Relaxed crystal structures

Sc2S (P63/mmc), relaxed in r2SCAN:
{"group": "P6_3/mmc", "cell": {"a": 3.468, "c": 11.945}, "sites": [["Sc", "4f", "1/3", "2/3", 0.1072], ["S", "2b", 0, 0, 0.25]]}

Sc5Rh2Ga5 (Immm), relaxed in r2SCAN:
{"group": "Immm", "cell": {"a": 4.384, "b": 8.76, "c": 11.235}, "sites": [["Sc", "2a", 0, 0, 0], ["Sc", "8l", 0, 0.3123, 0.1483], ["Rh", "4j", 0.5, 0, 0.1538], ["Ga", "2c", 0.5, 0.5, 0], ["Ga", "4h", 0, 0.2888, 0.5], ["Ga", "4i", 0, 0, 0.2612]]}
